Relaxed crystal structures

BaPd5 (P6/mmm), relaxed in PBEsol:
{"group": "P6/mmm", "cell": {"a": 5.463, "c": 4.34}, "sites": [["Ba", "1a", 0, 0, 0], ["Pd", "2c", "1/3", "2/3", 0], ["Pd", "3g", 0.5, 0, 0.5]]}

CaPd5 (P4/mmm), relaxed in r2SCAN:
{"group": "P4/mmm", "cell": {"a": 4.015, "c": 12.143}, "sites": [["Ca", "2g", 0, 0, 0.1708], ["Pd", "2f", 0, 0.5, 0], ["Pd", "2h", 0.5, 0.5, 0.1718], ["Pd", "4i", 0, 0.5, 0.3441], ["Pd", "1b", 0, 0, 0.5], ["Pd", "1d", 0.5, 0.5, 0.5]]}

MgPd5 (P4/mmm), relaxed in r2SCAN:
{"group": "P4/mmm", "cell": {"a": 3.912, "c": 11.798}, "sites": [["Mg", "2g", 0, 0, 0.167], ["Pd", "2f", 0, 0.5, 0], ["Pd", "2h", 0.5, 0.5, 0.1667], ["Pd", "4i", 0, 0.5, 0.3326], ["Pd", "1b", 0, 0, 0.5], ["Pd", "1d", 0.5, 0.5, 0.5]]}

CaPd5 (Cmmm), relaxed in r2SCAN:
{"group": "Cmmm", "cell": {"a": 12.228, "b": 3.999, "c": 4.002}, "sites": [["Ca", "2a", 0, 0, 0], ["Pd", "2c", 0.5, 0, 0.5], ["Pd", "4g", 0.3285, 0, 0], ["Pd", "4h", 0.1719, 0, 0.5]]}
